Relaxed structures: LuPO4

In LuPO4, a fraction x of the P atoms was replaced by Sb. Every composition used one cell of 12 atoms with 2 of these sites, and the atoms and the lattice relaxed.

LuPO4 (P4/nbm), relaxed in r2SCAN (VASP):
{"group": "P4/nbm", "origin": 2, "cell": {"a": 5.357, "c": 4.365}, "sites": [["Lu", "2a", 0.25, 0.25, 0], ["O", "8m", 0.0927, 0.5927, 0.2725], ["P", "2d", 0.25, 0.75, 0.5]]}

LuPO4 (P4/nbm), relaxed in r2SCAN+rVV10 (VASP):
{"group": "P4/nbm", "origin": 2, "cell": {"a": 5.338, "c": 4.356}, "sites": [["Lu", "2a", 0.25, 0.25, 0], ["O", "8m", 0.0922, 0.5922, 0.2719], ["P", "2d", 0.25, 0.75, 0.5]]}

LuPO4 (P4/nbm), relaxed in WC (SIESTA):
{"group": "P4/nbm", "origin": 2, "cell": {"a": 5.329, "c": 4.368}, "sites": [["Lu", "2a", 0.25, 0.25, 0], ["O", "8m", 0.0897, 0.5897, 0.2689], ["P", "2d", 0.25, 0.75, 0.5]]}

Lu2SbPO8 (P-42m), relaxed in PBEsol (VASP) (doubtful: two programs disagree under PBEsol):
{"group": "P-42m", "cell": {"a": 5.305, "c": 4.794}, "sites": [["Lu", "2e", 0, 0.5, 0], ["O", "4n", 0.1819, 0.1819, 0.2229], ["O", "4n", 0.334, 0.334, 0.7031], ["P", "1b", 0.5, 0.5, 0.5], ["Sb", "1c", 0, 0, 0.5]]}

Lu2SbPO8 (P-42m), relaxed in r2SCAN+rVV10 (VASP):
{"group": "P-42m", "cell": {"a": 5.308, "c": 4.783}, "sites": [["Lu", "2e", 0, 0.5, 0], ["O", "4n", 0.1645, 0.1645, 0.2977], ["O", "4n", 0.3195, 0.3195, 0.7754], ["P", "1c", 0, 0, 0.5], ["Sb", "1b", 0.5, 0.5, 0.5]]}

Lu2SbPO8 (P-42m), relaxed in WC (SIESTA):
{"group": "P-42m", "cell": {"a": 5.314, "c": 4.798}, "sites": [["Lu", "2e", 0, 0.5, 0], ["O", "4n", 0.1672, 0.1672, 0.295], ["O", "4n", 0.3155, 0.3155, 0.7795], ["P", "1c", 0, 0, 0.5], ["Sb", "1b", 0.5, 0.5, 0.5]]}

LuSbO4 (P4/nbm), unstable to distortion according to a learned potential, relaxed in PBEsol (VASP):
{"group": "P4/nbm", "origin": 2, "cell": {"a": 5.316, "c": 5.037}, "sites": [["Lu", "2a", 0.25, 0.25, 0], ["O", "8m", 0.0544, 0.5544, 0.2513], ["Sb", "2d", 0.25, 0.75, 0.5]]}

LuSbO4 (P4/nbm), unstable to distortion according to a learned potential, relaxed in r2SCAN+rVV10 (VASP):
{"group": "P4/nbm", "origin": 2, "cell": {"a": 5.32, "c": 5.023}, "sites": [["Lu", "2a", 0.25, 0.25, 0], ["O", "8m", 0.0567, 0.5567, 0.2522], ["Sb", "2d", 0.25, 0.75, 0.5]]}

LuSbO4 (P4/nbm), unstable to distortion according to a learned potential, relaxed in WC (SIESTA):
{"group": "P4/nbm", "origin": 2, "cell": {"a": 5.337, "c": 5.062}, "sites": [["Lu", "2a", 0.25, 0.25, 0], ["O", "8m", 0.0516, 0.5516, 0.249], ["Sb", "2d", 0.25, 0.75, 0.5]]}
